Relaxed structures from a DFT study of Al at the Σ9 (111)/(-1-15)[1-10] asymmetric tilt grain boundary in fcc Cu

They can include metastable forms and reference structures, such as a clean host or a free molecule. Learned potentials proposed many of the starting structures, and made any amorphous part.

A periodic cell (AlCu215), relaxed in r2SCAN with the first 36 atoms held:
216
Lattice="7.5851 0 0 0 13.1378 0 0 6.1468 25.0538" pbc="T T T"
Cu 1.896 10.55 0.314
Cu 4.425 10.55 0.314
Cu 6.953 10.55 0.314
Cu 0.632 3.901 0.611
Cu 3.16 3.901 0.611
Cu 5.689 3.901 0.611
Cu 0.632 8.397 0.719
Cu 3.16 8.397 0.719
Cu 5.689 8.397 0.719
Cu 0.632 12.744 0.746
Cu 3.16 12.744 0.746
Cu 5.689 12.744 0.746
Cu 1.896 1.789 0.836
Cu 4.425 1.789 0.836
Cu 6.953 1.789 0.836
Cu 1.896 6.117 0.781
Cu 4.425 6.117 0.781
Cu 6.953 6.117 0.781
Cu 0.632 15.671 23.063
Cu 3.16 15.671 23.063
Cu 5.689 15.671 23.063
Cu 1.896 9.427 23.231
Cu 4.425 9.427 23.231
Cu 6.953 9.427 23.231
Cu 0.632 18.055 23.549
Cu 3.16 18.055 23.549
Cu 5.689 18.055 23.549
Cu 0.632 11.553 23.761
Cu 3.16 11.553 23.761
Cu 5.689 11.553 23.761
Cu 0.632 7.413 23.896
Cu 3.16 7.413 23.896
Cu 5.689 7.413 23.896
Cu 1.896 13.727 23.872
Cu 4.425 13.727 23.872
Cu 6.953 13.727 23.872
Cu 0.636 9.899 2.623
Cu 3.165 9.9 2.624
Cu 5.693 9.9 2.623
Cu 1.899 12.03 2.744
Cu 4.428 12.031 2.744
Cu 6.956 12.031 2.744
Cu 0.636 1.081 2.835
Cu 3.164 1.081 2.836
Cu 5.693 1.082 2.836
Cu 1.902 3.293 2.789
Cu 4.431 3.293 2.79
Cu 6.959 3.293 2.79
Cu 0.636 5.443 2.806
Cu 3.165 5.443 2.805
Cu 5.693 5.443 2.806
Cu 1.9 7.666 2.761
Cu 4.429 7.667 2.761
Cu 6.957 7.666 2.761
Cu 1.906 9.151 4.748
Cu 4.435 9.152 4.748
Cu 6.963 9.151 4.748
Cu 0.642 6.94 4.816
Cu 3.17 6.94 4.816
Cu 5.699 6.94 4.816
Cu 0.641 11.316 4.784
Cu 3.17 11.317 4.786
Cu 5.698 11.317 4.786
Cu 1.906 13.505 4.847
Cu 4.434 13.505 4.848
Cu 6.963 13.505 4.847
Cu 0.644 2.563 4.866
Cu 3.172 2.563 4.868
Cu 5.7 2.564 4.868
Cu 1.906 4.739 4.88
Cu 4.434 4.74 4.88
Cu 6.963 4.739 4.88
Cu 0.644 8.415 6.833
Cu 3.173 8.416 6.833
Cu 5.702 8.416 6.833
Cu 1.908 10.59 6.849
Cu 4.436 10.591 6.85
Cu 6.965 10.59 6.849
Cu 1.911 1.838 6.929
Cu 4.439 1.839 6.929
Cu 6.967 1.837 6.928
Cu 1.909 6.219 6.889
Cu 4.436 6.22 6.889
Cu 6.964 6.219 6.889
Cu 0.646 12.785 6.864
Cu 3.174 12.788 6.866
Cu 5.703 12.788 6.866
Cu 0.645 4.005 6.961
Cu 3.175 4.006 6.963
Cu 5.7 4.007 6.963
Cu 0.647 5.499 8.94
Cu 3.179 5.497 8.942
Cu 5.701 5.497 8.942
Cu 1.914 7.711 8.911
Cu 4.442 7.713 8.911
Cu 6.969 7.711 8.911
Cu 0.649 9.855 8.931
Cu 3.177 9.857 8.932
Cu 5.706 9.857 8.931
Cu 1.916 12.07 8.876
Cu 4.444 12.072 8.878
Cu 6.972 12.07 8.876
Cu 0.651 14.255 8.967
Cu 3.183 14.26 8.971
Cu 5.705 14.259 8.972
Cu 1.919 3.258 9.079
Cu 4.443 3.256 9.089
Cu 6.967 3.258 9.079
Cu 0.651 7.046 10.938
Cu 3.181 7.04 10.939
Cu 5.707 7.042 10.939
Cu 0.653 11.365 10.874
Cu 3.183 11.363 10.875
Cu 5.708 11.363 10.875
Cu 1.918 4.774 10.975
Cu 4.441 4.761 10.982
Cu 6.963 4.774 10.976
Cu 1.923 13.54 10.974
Cu 4.444 13.545 10.976
Cu 6.966 13.54 10.974
Cu 1.92 9.258 11.128
Cu 4.447 9.254 11.126
Cu 6.976 9.257 11.127
Cu 3.185 15.746 11.425
Cu 5.7 15.746 11.426
Al 0.65 15.758 11.431
Cu 0.643 5.549 12.891
Cu 3.174 5.552 12.893
Cu 5.696 5.552 12.893
Cu 1.915 11.856 12.872
Cu 4.443 11.862 12.871
Cu 6.97 11.856 12.872
Cu 1.907 7.727 13.017
Cu 4.435 7.73 13.018
Cu 6.963 7.727 13.017
Cu 1.925 14.355 13.24
Cu 4.448 14.358 13.234
Cu 6.97 14.354 13.24
Cu 0.649 9.852 13.569
Cu 3.178 9.854 13.57
Cu 5.704 9.854 13.57
Cu 1.912 3.612 13.743
Cu 4.436 3.609 13.732
Cu 6.96 3.611 13.743
Cu 0.65 12.731 14.73
Cu 3.179 12.732 14.732
Cu 5.706 12.733 14.732
Cu 1.904 6.098 14.873
Cu 4.433 6.099 14.875
Cu 6.961 6.098 14.873
Cu 1.915 8.496 15.328
Cu 4.443 8.497 15.33
Cu 6.972 8.496 15.329
Cu 0.648 15.126 15.285
Cu 3.179 15.126 15.284
Cu 5.702 15.127 15.284
Cu 1.91 10.885 15.77
Cu 4.438 10.886 15.771
Cu 6.966 10.886 15.77
Cu 0.639 4.324 15.957
Cu 3.168 4.324 15.957
Cu 5.695 4.324 15.956
Cu 1.911 13.425 16.723
Cu 4.438 13.426 16.725
Cu 6.967 13.425 16.724
Cu 0.643 6.874 16.835
Cu 3.171 6.874 16.835
Cu 5.7 6.873 16.835
Cu 0.644 9.273 17.36
Cu 3.172 9.273 17.36
Cu 5.702 9.272 17.36
Cu 1.906 15.823 17.371
Cu 4.434 15.823 17.372
Cu 6.962 15.823 17.371
Cu 0.64 11.648 17.902
Cu 3.168 11.648 17.902
Cu 5.697 11.648 17.902
Cu 1.903 5.11 18.018
Cu 4.431 5.11 18.019
Cu 6.959 5.11 18.018
Cu 0.642 14.154 18.768
Cu 3.17 14.154 18.77
Cu 5.698 14.154 18.77
Cu 1.906 7.614 18.882
Cu 4.434 7.614 18.881
Cu 6.963 7.614 18.882
Cu 1.902 9.988 19.426
Cu 4.43 9.988 19.425
Cu 6.958 9.988 19.425
Cu 0.638 16.578 19.418
Cu 3.167 16.578 19.419
Cu 5.694 16.578 19.419
Cu 1.901 12.386 19.945
Cu 4.429 12.386 19.945
Cu 6.958 12.387 19.945
Cu 0.635 5.836 20.06
Cu 3.163 5.837 20.06
Cu 5.692 5.837 20.06
Cu 1.903 14.944 20.834
Cu 4.432 14.944 20.835
Cu 6.96 14.944 20.834
Cu 0.637 8.378 21.019
Cu 3.166 8.378 21.019
Cu 5.694 8.377 21.019
Cu 0.63 10.765 21.456
Cu 3.159 10.765 21.456
Cu 5.687 10.765 21.456
Cu 1.897 17.276 21.507
Cu 4.426 17.276 21.508
Cu 6.954 17.276 21.507
Cu 0.638 13.164 21.899
Cu 3.166 13.165 21.899
Cu 5.694 13.164 21.899
Cu 1.897 6.528 22.047
Cu 4.425 6.528 22.048
Cu 6.953 6.528 22.047

A periodic cell (AlCu215), relaxed in r2SCAN with the first 36 atoms held:
216
Lattice="7.5851 0 0 0 13.1378 0 0 6.1468 25.0538" pbc="T T T"
Cu 1.896 10.55 0.314
Cu 4.425 10.55 0.314
Cu 6.953 10.55 0.314
Cu 0.632 3.901 0.611
Cu 3.16 3.901 0.611
Cu 5.689 3.901 0.611
Cu 0.632 8.397 0.719
Cu 3.16 8.397 0.719
Cu 5.689 8.397 0.719
Cu 0.632 12.744 0.746
Cu 3.16 12.744 0.746
Cu 5.689 12.744 0.746
Cu 1.896 1.789 0.836
Cu 4.425 1.789 0.836
Cu 6.953 1.789 0.836
Cu 1.896 6.117 0.781
Cu 4.425 6.117 0.781
Cu 6.953 6.117 0.781
Cu 0.632 15.671 23.063
Cu 3.16 15.671 23.063
Cu 5.689 15.671 23.063
Cu 1.896 9.427 23.231
Cu 4.425 9.427 23.231
Cu 6.953 9.427 23.231
Cu 0.632 18.055 23.549
Cu 3.16 18.055 23.549
Cu 5.689 18.055 23.549
Cu 0.632 11.553 23.761
Cu 3.16 11.553 23.761
Cu 5.689 11.553 23.761
Cu 0.632 7.413 23.896
Cu 3.16 7.413 23.896
Cu 5.689 7.413 23.896
Cu 1.896 13.727 23.872
Cu 4.425 13.727 23.872
Cu 6.953 13.727 23.872
Cu 0.635 9.897 2.623
Cu 3.164 9.897 2.623
Cu 5.692 9.897 2.624
Cu 1.899 12.028 2.742
Cu 4.428 12.028 2.742
Cu 6.956 12.028 2.742
Cu 0.636 1.079 2.835
Cu 3.164 1.079 2.836
Cu 5.693 1.079 2.836
Cu 1.902 3.292 2.79
Cu 4.431 3.292 2.789
Cu 6.959 3.292 2.79
Cu 0.636 5.441 2.807
Cu 3.164 5.441 2.806
Cu 5.693 5.441 2.807
Cu 1.9 7.664 2.761
Cu 4.428 7.664 2.761
Cu 6.957 7.664 2.761
Cu 1.905 9.147 4.746
Cu 4.434 9.147 4.746
Cu 6.962 9.147 4.746
Cu 0.641 6.935 4.818
Cu 3.169 6.935 4.818
Cu 5.698 6.935 4.818
Cu 0.64 11.313 4.783
Cu 3.169 11.313 4.783
Cu 5.697 11.314 4.783
Cu 1.905 13.5 4.845
Cu 4.434 13.5 4.846
Cu 6.962 13.5 4.845
Cu 0.642 2.559 4.867
Cu 3.171 2.559 4.867
Cu 5.699 2.559 4.867
Cu 1.905 4.735 4.883
Cu 4.434 4.735 4.882
Cu 6.962 4.735 4.883
Cu 0.642 8.411 6.83
Cu 3.171 8.411 6.83
Cu 5.699 8.411 6.83
Cu 1.906 10.587 6.845
Cu 4.434 10.587 6.844
Cu 6.962 10.587 6.845
Cu 1.908 1.831 6.927
Cu 4.436 1.831 6.927
Cu 6.964 1.831 6.927
Cu 1.905 6.211 6.894
Cu 4.434 6.212 6.894
Cu 6.962 6.211 6.894
Cu 0.643 12.782 6.864
Cu 3.171 12.782 6.863
Cu 5.701 12.782 6.864
Cu 0.642 3.997 6.967
Cu 3.17 3.998 6.967
Cu 5.699 3.997 6.967
Cu 0.646 5.482 8.948
Cu 3.174 5.483 8.948
Cu 5.702 5.482 8.948
Cu 1.912 7.705 8.907
Cu 4.44 7.706 8.908
Cu 6.968 7.705 8.907
Cu 0.647 9.855 8.922
Cu 3.176 9.855 8.922
Cu 5.703 9.854 8.922
Cu 1.912 12.068 8.876
Cu 4.442 12.069 8.871
Cu 6.971 12.069 8.877
Cu 0.649 14.255 8.965
Cu 3.178 14.254 8.967
Cu 5.705 14.255 8.967
Cu 1.912 3.245 9.092
Cu 4.44 3.245 9.091
Cu 6.968 3.245 9.093
Cu 0.651 7.026 10.933
Cu 3.182 7.025 10.934
Cu 5.705 7.024 10.933
Cu 0.653 11.361 10.878
Cu 3.185 11.361 10.868
Cu 5.707 11.36 10.868
Cu 4.439 4.749 10.987
Cu 1.912 4.753 10.987
Cu 6.968 4.752 10.987
Cu 4.444 13.548 10.969
Cu 1.914 13.555 10.965
Cu 6.972 13.556 10.966
Cu 1.925 9.24 11.099
Cu 4.447 9.245 11.112
Cu 6.971 9.239 11.098
Cu 0.648 15.747 11.42
Cu 3.176 15.743 11.419
Cu 5.704 15.743 11.421
Cu 0.642 5.548 12.893
Cu 3.172 5.546 12.893
Cu 5.697 5.546 12.892
Cu 1.929 11.901 12.858
Cu 4.442 11.877 12.865
Cu 6.957 11.903 12.858
Cu 1.915 7.723 13.009
Cu 4.437 7.728 13.012
Cu 6.959 7.722 13.009
Cu 1.916 14.377 13.227
Cu 4.444 14.367 13.226
Cu 6.973 14.378 13.228
Al 0.647 9.881 13.525
Cu 3.182 9.865 13.554
Cu 5.7 9.865 13.553
Cu 1.906 3.616 13.735
Cu 4.434 3.61 13.73
Cu 6.963 3.617 13.736
Cu 0.65 12.744 14.723
Cu 3.183 12.749 14.73
Cu 5.702 12.748 14.73
Cu 1.904 6.102 14.872
Cu 4.432 6.106 14.872
Cu 6.959 6.101 14.873
Cu 1.918 8.505 15.325
Cu 4.443 8.505 15.324
Cu 6.967 8.504 15.325
Cu 0.648 15.132 15.278
Cu 3.177 15.134 15.278
Cu 5.704 15.134 15.278
Cu 1.916 10.9 15.778
Cu 4.439 10.895 15.768
Cu 6.963 10.898 15.778
Cu 0.639 4.327 15.955
Cu 3.168 4.328 15.954
Cu 5.695 4.328 15.955
Cu 1.911 13.429 16.722
Cu 4.439 13.431 16.726
Cu 6.969 13.428 16.722
Cu 0.643 6.878 16.833
Cu 3.172 6.878 16.834
Cu 5.698 6.879 16.834
Cu 0.645 9.277 17.359
Cu 3.175 9.277 17.36
Cu 5.7 9.277 17.359
Cu 1.906 15.825 17.368
Cu 4.435 15.826 17.369
Cu 6.963 15.825 17.368
Cu 0.641 11.652 17.904
Cu 3.171 11.652 17.904
Cu 5.697 11.652 17.904
Cu 1.903 5.112 18.016
Cu 4.431 5.113 18.017
Cu 6.959 5.113 18.017
Cu 0.643 14.158 18.77
Cu 3.17 14.158 18.77
Cu 5.7 14.157 18.77
Cu 1.906 7.617 18.88
Cu 4.434 7.618 18.881
Cu 6.962 7.618 18.881
Cu 1.902 9.99 19.426
Cu 4.43 9.991 19.427
Cu 6.959 9.99 19.426
Cu 0.639 16.581 19.416
Cu 3.167 16.581 19.417
Cu 5.695 16.581 19.417
Cu 1.902 12.389 19.945
Cu 4.43 12.389 19.946
Cu 6.959 12.389 19.945
Cu 0.636 5.84 20.059
Cu 3.164 5.84 20.059
Cu 5.692 5.84 20.059
Cu 1.904 14.946 20.835
Cu 4.432 14.946 20.834
Cu 6.961 14.946 20.835
Cu 0.637 8.379 21.019
Cu 3.166 8.379 21.02
Cu 5.694 8.379 21.019
Cu 0.63 10.766 21.456
Cu 3.159 10.766 21.457
Cu 5.687 10.766 21.456
Cu 1.897 17.278 21.506
Cu 4.425 17.278 21.506
Cu 6.954 17.278 21.505
Cu 0.638 13.166 21.899
Cu 3.166 13.166 21.899
Cu 5.695 13.166 21.899
Cu 1.897 6.529 22.047
Cu 4.425 6.529 22.047
Cu 6.954 6.529 22.047

A periodic cell (AlCu215), relaxed in r2SCAN with the first 36 atoms held:
216
Lattice="7.5851 0 0 0 13.1378 0 0 6.1468 25.0538" pbc="T T T"
Cu 1.896 10.55 0.314
Cu 4.425 10.55 0.314
Cu 6.953 10.55 0.314
Cu 0.632 3.901 0.611
Cu 3.16 3.901 0.611
Cu 5.689 3.901 0.611
Cu 0.632 8.397 0.719
Cu 3.16 8.397 0.719
Cu 5.689 8.397 0.719
Cu 0.632 12.744 0.746
Cu 3.16 12.744 0.746
Cu 5.689 12.744 0.746
Cu 1.896 1.789 0.836
Cu 4.425 1.789 0.836
Cu 6.953 1.789 0.836
Cu 1.896 6.117 0.781
Cu 4.425 6.117 0.781
Cu 6.953 6.117 0.781
Cu 0.632 15.671 23.063
Cu 3.16 15.671 23.063
Cu 5.689 15.671 23.063
Cu 1.896 9.427 23.231
Cu 4.425 9.427 23.231
Cu 6.953 9.427 23.231
Cu 0.632 18.055 23.549
Cu 3.16 18.055 23.549
Cu 5.689 18.055 23.549
Cu 0.632 11.553 23.761
Cu 3.16 11.553 23.761
Cu 5.689 11.553 23.761
Cu 0.632 7.413 23.896
Cu 3.16 7.413 23.896
Cu 5.689 7.413 23.896
Cu 1.896 13.727 23.872
Cu 4.425 13.727 23.872
Cu 6.953 13.727 23.872
Cu 0.636 9.898 2.623
Cu 3.165 9.898 2.623
Cu 5.693 9.899 2.623
Cu 1.9 12.03 2.742
Cu 4.428 12.03 2.741
Cu 6.956 12.03 2.742
Cu 0.636 1.082 2.835
Cu 3.164 1.082 2.834
Cu 5.692 1.082 2.835
Cu 1.902 3.294 2.79
Cu 4.43 3.294 2.79
Cu 6.959 3.294 2.79
Cu 0.636 5.443 2.808
Cu 3.165 5.443 2.808
Cu 5.693 5.443 2.808
Cu 1.901 7.664 2.762
Cu 4.429 7.664 2.762
Cu 6.957 7.664 2.763
Cu 1.906 9.148 4.746
Cu 4.434 9.149 4.747
Cu 6.963 9.149 4.747
Cu 0.642 6.936 4.821
Cu 3.17 6.936 4.82
Cu 5.699 6.937 4.821
Cu 0.641 11.316 4.782
Cu 3.169 11.316 4.782
Cu 5.698 11.316 4.782
Cu 1.906 13.504 4.843
Cu 4.434 13.505 4.843
Cu 6.962 13.505 4.843
Cu 0.642 2.563 4.867
Cu 3.171 2.563 4.867
Cu 5.699 2.564 4.867
Cu 1.905 4.738 4.885
Cu 4.434 4.738 4.884
Cu 6.962 4.739 4.885
Cu 0.643 8.412 6.832
Cu 3.172 8.412 6.832
Cu 5.7 8.413 6.833
Cu 1.907 10.587 6.842
Cu 4.436 10.589 6.844
Cu 6.964 10.589 6.844
Cu 1.908 1.836 6.926
Cu 4.438 1.837 6.926
Cu 6.965 1.837 6.926
Cu 1.906 6.214 6.899
Cu 4.434 6.214 6.899
Cu 6.963 6.215 6.899
Cu 0.644 12.787 6.859
Cu 3.173 12.787 6.859
Cu 5.701 12.788 6.86
Cu 0.642 4.004 6.97
Cu 3.171 4.004 6.969
Cu 5.699 4.004 6.97
Cu 1.913 7.708 8.91
Cu 4.442 7.708 8.912
Cu 6.969 7.708 8.912
Cu 0.648 9.854 8.924
Cu 3.177 9.854 8.924
Cu 5.705 9.855 8.925
Cu 1.914 12.07 8.862
Cu 4.443 12.073 8.866
Cu 6.97 12.073 8.866
Cu 0.647 5.489 8.959
Cu 3.175 5.488 8.959
Cu 5.704 5.49 8.957
Cu 0.648 14.261 8.965
Cu 3.179 14.262 8.965
Cu 5.706 14.262 8.969
Cu 1.913 3.255 9.087
Cu 4.441 3.255 9.09
Cu 6.969 3.254 9.089
Cu 0.651 7.047 10.941
Cu 3.178 7.047 10.94
Cu 5.707 7.042 10.944
Cu 0.65 11.365 10.858
Cu 3.183 11.365 10.858
Cu 5.709 11.365 10.862
Cu 1.912 4.753 11.001
Cu 4.443 4.752 10.996
Cu 6.966 4.751 10.996
Cu 1.915 13.532 10.951
Cu 4.445 13.543 10.963
Cu 6.971 13.541 10.963
Cu 1.919 9.263 11.118
Cu 4.447 9.259 11.12
Cu 6.975 9.26 11.121
Cu 0.646 15.723 11.388
Cu 3.181 15.725 11.389
Cu 5.706 15.733 11.397
Cu 0.632 5.586 12.896
Cu 3.18 5.586 12.896
Cu 5.699 5.577 12.897
Cu 1.914 11.848 12.851
Cu 4.442 11.868 12.854
Cu 6.971 11.868 12.853
Cu 1.907 7.759 13.02
Cu 4.438 7.756 13.023
Cu 6.961 7.756 13.024
Cu 1.918 14.325 13.209
Cu 4.452 14.365 13.22
Cu 6.971 14.364 13.22
Al 1.904 3.595 13.644
Cu 0.645 9.875 13.594
Cu 3.179 9.875 13.595
Cu 5.705 9.879 13.591
Cu 4.444 3.62 13.713
Cu 6.95 3.619 13.712
Cu 0.65 12.724 14.717
Cu 3.178 12.725 14.717
Cu 5.707 12.734 14.717
Cu 1.904 6.119 14.878
Cu 4.437 6.116 14.882
Cu 6.956 6.115 14.882
Cu 1.916 8.507 15.339
Cu 4.444 8.507 15.34
Cu 6.971 8.507 15.34
Cu 0.647 15.124 15.264
Cu 3.177 15.125 15.263
Cu 5.705 15.129 15.271
Cu 1.909 10.893 15.785
Cu 4.438 10.896 15.783
Cu 6.965 10.896 15.784
Cu 0.635 4.326 15.946
Cu 3.171 4.327 15.946
Cu 5.696 4.325 15.948
Cu 1.91 13.425 16.711
Cu 4.438 13.426 16.712
Cu 6.967 13.427 16.713
Cu 0.644 6.879 16.843
Cu 3.171 6.879 16.843
Cu 5.7 6.879 16.846
Cu 0.645 9.277 17.37
Cu 3.173 9.277 17.369
Cu 5.702 9.277 17.37
Cu 1.906 15.822 17.362
Cu 4.434 15.822 17.361
Cu 6.963 15.823 17.361
Cu 0.64 11.655 17.908
Cu 3.168 11.654 17.908
Cu 5.696 11.654 17.909
Cu 1.903 5.108 18.01
Cu 4.432 5.109 18.014
Cu 6.959 5.108 18.014
Cu 0.642 14.155 18.761
Cu 3.17 14.155 18.761
Cu 5.698 14.155 18.761
Cu 1.906 7.618 18.89
Cu 4.434 7.618 18.89
Cu 6.964 7.617 18.89
Cu 1.902 9.993 19.431
Cu 4.43 9.993 19.431
Cu 6.959 9.993 19.431
Cu 0.638 16.578 19.413
Cu 3.167 16.578 19.413
Cu 5.695 16.577 19.412
Cu 1.901 12.393 19.948
Cu 4.429 12.393 19.948
Cu 6.958 12.393 19.948
Cu 0.636 5.834 20.056
Cu 3.164 5.834 20.056
Cu 5.692 5.835 20.058
Cu 1.903 14.944 20.829
Cu 4.431 14.945 20.829
Cu 6.96 14.945 20.829
Cu 0.638 8.381 21.026
Cu 3.166 8.38 21.026
Cu 5.695 8.38 21.024
Cu 0.63 10.77 21.458
Cu 3.159 10.769 21.458
Cu 5.687 10.769 21.458
Cu 1.897 17.274 21.505
Cu 4.426 17.274 21.505
Cu 6.953 17.275 21.505
Cu 0.637 13.169 21.9
Cu 3.166 13.168 21.901
Cu 5.694 13.169 21.9
Cu 1.897 6.526 22.046
Cu 4.425 6.526 22.046
Cu 6.954 6.526 22.046

A periodic cell (AlCu215), relaxed in r2SCAN with the first 36 atoms held:
216
Lattice="7.5851 0 0 0 13.1378 0 0 6.1468 25.0538" pbc="T T T"
Cu 1.896 10.55 0.314
Cu 4.425 10.55 0.314
Cu 6.953 10.55 0.314
Cu 0.632 3.901 0.611
Cu 3.16 3.901 0.611
Cu 5.689 3.901 0.611
Cu 0.632 8.397 0.719
Cu 3.16 8.397 0.719
Cu 5.689 8.397 0.719
Cu 0.632 12.744 0.746
Cu 3.16 12.744 0.746
Cu 5.689 12.744 0.746
Cu 1.896 1.789 0.836
Cu 4.425 1.789 0.836
Cu 6.953 1.789 0.836
Cu 1.896 6.117 0.781
Cu 4.425 6.117 0.781
Cu 6.953 6.117 0.781
Cu 0.632 15.671 23.063
Cu 3.16 15.671 23.063
Cu 5.689 15.671 23.063
Cu 1.896 9.427 23.231
Cu 4.425 9.427 23.231
Cu 6.953 9.427 23.231
Cu 0.632 18.055 23.549
Cu 3.16 18.055 23.549
Cu 5.689 18.055 23.549
Cu 0.632 11.553 23.761
Cu 3.16 11.553 23.761
Cu 5.689 11.553 23.761
Cu 0.632 7.413 23.896
Cu 3.16 7.413 23.896
Cu 5.689 7.413 23.896
Cu 1.896 13.727 23.872
Cu 4.425 13.727 23.872
Cu 6.953 13.727 23.872
Cu 0.636 9.9 2.622
Cu 3.165 9.9 2.622
Cu 5.693 9.899 2.623
Cu 1.899 12.031 2.74
Cu 4.428 12.031 2.74
Cu 6.956 12.031 2.74
Cu 0.636 1.085 2.833
Cu 3.164 1.085 2.833
Cu 5.692 1.085 2.833
Cu 1.901 3.296 2.789
Cu 4.43 3.296 2.79
Cu 6.958 3.296 2.79
Cu 0.636 5.445 2.809
Cu 3.164 5.445 2.809
Cu 5.693 5.446 2.81
Cu 1.9 7.666 2.762
Cu 4.429 7.666 2.762
Cu 6.957 7.666 2.762
Cu 1.906 9.152 4.745
Cu 4.434 9.152 4.747
Cu 6.963 9.152 4.747
Cu 0.642 6.94 4.822
Cu 3.17 6.94 4.822
Cu 5.699 6.941 4.823
Cu 0.641 11.319 4.779
Cu 3.169 11.319 4.779
Cu 5.698 11.319 4.778
Cu 1.905 13.509 4.838
Cu 4.433 13.509 4.836
Cu 6.963 13.509 4.837
Cu 0.643 2.567 4.867
Cu 3.17 2.567 4.867
Cu 5.699 2.567 4.867
Cu 1.905 4.74 4.886
Cu 4.434 4.741 4.887
Cu 6.962 4.742 4.887
Cu 0.644 8.418 6.835
Cu 3.172 8.419 6.835
Cu 5.701 8.42 6.836
Cu 1.908 10.593 6.843
Cu 4.437 10.595 6.84
Cu 6.964 10.596 6.84
Cu 0.644 12.794 6.848
Cu 3.173 12.794 6.848
Cu 5.701 12.797 6.846
Cu 1.909 1.842 6.926
Cu 4.437 1.843 6.925
Cu 6.966 1.843 6.925
Cu 1.907 6.217 6.898
Cu 4.436 6.221 6.901
Cu 6.964 6.22 6.901
Cu 0.644 4.007 6.974
Cu 3.172 4.007 6.975
Cu 5.7 4.008 6.975
Cu 4.446 12.091 8.85
Cu 6.967 12.091 8.85
Cu 1.913 7.71 8.911
Cu 4.444 7.715 8.916
Cu 6.966 7.715 8.916
Cu 0.644 9.865 8.925
Cu 3.182 9.865 8.925
Cu 5.706 9.869 8.923
Cu 1.914 12.092 8.85
Cu 0.647 5.494 8.958
Cu 3.175 5.494 8.958
Cu 5.703 5.495 8.959
Cu 0.648 14.268 8.962
Cu 3.178 14.268 8.962
Cu 5.706 14.271 8.961
Cu 1.912 3.255 9.102
Cu 4.44 3.257 9.101
Cu 6.969 3.257 9.102
Cu 0.644 11.407 10.839
Cu 3.191 11.408 10.839
Cu 5.711 11.398 10.844
Cu 5.707 7.046 10.949
Cu 1.912 4.77 10.994
Cu 4.441 4.767 10.996
Cu 6.968 4.768 10.996
Cu 0.647 7.047 10.952
Cu 3.181 7.047 10.951
Cu 1.915 13.58 10.962
Cu 4.447 13.578 10.962
Cu 6.971 13.579 10.963
Cu 4.459 9.28 11.133
Cu 6.964 9.279 11.134
Al 1.919 9.296 11.184
Cu 0.648 15.763 11.438
Cu 3.177 15.762 11.439
Cu 5.705 15.76 11.438
Cu 1.915 11.861 12.841
Cu 4.446 11.863 12.845
Cu 6.969 11.864 12.846
Cu 0.641 5.551 12.906
Cu 3.171 5.55 12.906
Cu 5.699 5.558 12.903
Cu 4.439 7.745 13.028
Cu 6.958 7.745 13.029
Cu 1.906 7.726 13.05
Cu 1.917 14.353 13.229
Cu 4.446 14.355 13.229
Cu 6.974 14.356 13.229
Cu 0.647 9.873 13.615
Cu 3.18 9.875 13.617
Cu 5.707 9.877 13.609
Cu 1.905 3.603 13.727
Cu 4.435 3.605 13.724
Cu 6.96 3.606 13.726
Cu 0.651 12.717 14.713
Cu 3.177 12.717 14.713
Cu 5.706 12.721 14.716
Cu 1.904 6.093 14.892
Cu 4.431 6.105 14.882
Cu 6.962 6.105 14.883
Cu 4.447 8.498 15.347
Cu 6.973 8.498 15.347
Cu 0.647 15.116 15.272
Cu 3.176 15.116 15.271
Cu 5.704 15.119 15.272
Cu 1.917 8.495 15.356
Cu 1.909 10.888 15.79
Cu 4.438 10.89 15.789
Cu 6.966 10.889 15.788
Cu 0.636 4.314 15.949
Cu 3.17 4.313 15.948
Cu 5.695 4.319 15.946
Cu 1.91 13.417 16.711
Cu 4.438 13.418 16.712
Cu 6.967 13.417 16.712
Cu 0.642 6.872 16.848
Cu 3.173 6.871 16.848
Cu 5.7 6.872 16.846
Cu 0.644 9.272 17.375
Cu 3.175 9.272 17.375
Cu 5.702 9.272 17.374
Cu 1.906 15.815 17.361
Cu 4.434 15.815 17.362
Cu 6.961 15.816 17.362
Cu 0.64 11.649 17.912
Cu 3.168 11.649 17.912
Cu 5.696 11.649 17.912
Cu 1.903 5.101 18.013
Cu 4.431 5.102 18.015
Cu 6.959 5.102 18.014
Cu 0.641 14.149 18.761
Cu 3.17 14.149 18.762
Cu 5.698 14.149 18.762
Cu 1.906 7.613 18.891
Cu 4.435 7.613 18.892
Cu 6.962 7.613 18.892
Cu 1.902 9.988 19.434
Cu 4.431 9.988 19.435
Cu 6.958 9.988 19.435
Cu 0.638 16.573 19.412
Cu 3.166 16.572 19.412
Cu 5.694 16.573 19.412
Cu 4.429 12.388 19.95
Cu 6.957 12.388 19.95
Cu 1.901 12.389 19.95
Cu 0.636 5.83 20.057
Cu 3.164 5.83 20.057
Cu 5.692 5.83 20.058
Cu 1.902 14.941 20.83
Cu 4.431 14.942 20.83
Cu 6.959 14.941 20.83
Cu 0.637 8.377 21.026
Cu 3.166 8.377 21.026
Cu 5.694 8.378 21.029
Cu 0.63 10.767 21.459
Cu 3.159 10.767 21.459
Cu 5.687 10.767 21.459
Cu 1.897 17.272 21.504
Cu 4.426 17.272 21.505
Cu 6.954 17.272 21.504
Cu 0.636 13.167 21.901
Cu 3.165 13.167 21.901
Cu 5.694 13.167 21.901
Cu 1.897 6.524 22.046
Cu 4.425 6.524 22.047
Cu 6.954 6.524 22.046
